Relaxed crystal structures

GaSe (P63mc), relaxed in HSE06+D3:
{"group": "P6_3mc", "cell": {"a": 3.751, "c": 31.12}, "sites": [["Ga", "2a", 0, 0, 0], ["Ga", "2a", 0, 0, 0.0781], ["Ga", "2b", "1/3", "2/3", 0.2491], ["Ga", "2b", "1/3", "2/3", 0.3272], ["Se", "2a", 0, 0, 0.2124], ["Se", "2a", 0, 0, 0.364], ["Se", "2b", "1/3", "2/3", 0.4632], ["Se", "2b", "1/3", "2/3", 0.6148]]}

GaSe (C2/m), relaxed in HSE06+D3:
{"group": "C2/m", "cell": {"a": 16.158, "b": 3.739, "c": 9.614, "beta": 103.14}, "sites": [["Ga", "4i", 0.6372, 0, 0.9277], ["Ga", "4i", 0.749, 0, 0.7988], ["Ga", "4i", 0.0672, 0, 0.5878], ["Se", "4i", 0.0427, 0, 0.833], ["Se", "4i", 0.6603, 0, 0.5558], ["Se", "4i", 0.3481, 0, 0.815]]}

GaSe (C2/m), relaxed in HSE06+D3:
{"group": "C2/m", "cell": {"a": 14.378, "b": 3.72, "c": 8.004, "beta": 115.82}, "sites": [["Ga", "4i", 0.0905, 0, 0.085], ["Ga", "4i", 0.4793, 0, 0.3362], ["Se", "4i", 0.6458, 0, 0.3035], ["Se", "4i", 0.139, 0, 0.8277]]}

GaSe (C2/m), relaxed in HSE06+D3:
{"group": "C2/m", "cell": {"a": 22.007, "b": 3.731, "c": 7.434, "beta": 97.55}, "sites": [["Ga", "4i", 0.6878, 0, 0.1457], ["Ga", "4i", 0.6779, 0, 0.8196], ["Ga", "4i", 0.0501, 0, 0.95], ["Se", "4i", 0.125, 0, 0.2309], ["Se", "4i", 0.5663, 0, 0.7447], ["Se", "4i", 0.2155, 0, 0.6537]]}

GaSe (C2/m), relaxed in HSE06+D3:
{"group": "C2/m", "cell": {"a": 22.087, "b": 3.72, "c": 8.041, "beta": 108.62}, "sites": [["Ga", "4i", 0.3357, 0, 0.1434], ["Ga", "4i", 0.2931, 0, 0.8277], ["Ga", "4i", 0.9425, 0, 0.9608], ["Se", "4i", 0.9116, 0, 0.2327], ["Se", "4i", 0.3941, 0, 0.7629], ["Se", "4i", 0.7296, 0, 0.6645]]}

GaSe (C2/m), relaxed in HSE06+D3:
{"group": "C2/m", "cell": {"a": 22.143, "b": 3.727, "c": 8.621, "beta": 125.97}, "sites": [["Ga", "4i", 0.7189, 0, 0.1541], ["Ga", "4i", 0.6444, 0, 0.8085], ["Ga", "4i", 0.0439, 0, 0.9592], ["Se", "4i", 0.175, 0, 0.2492], ["Se", "4i", 0.5215, 0, 0.7457], ["Se", "4i", 0.1457, 0, 0.6269]]}
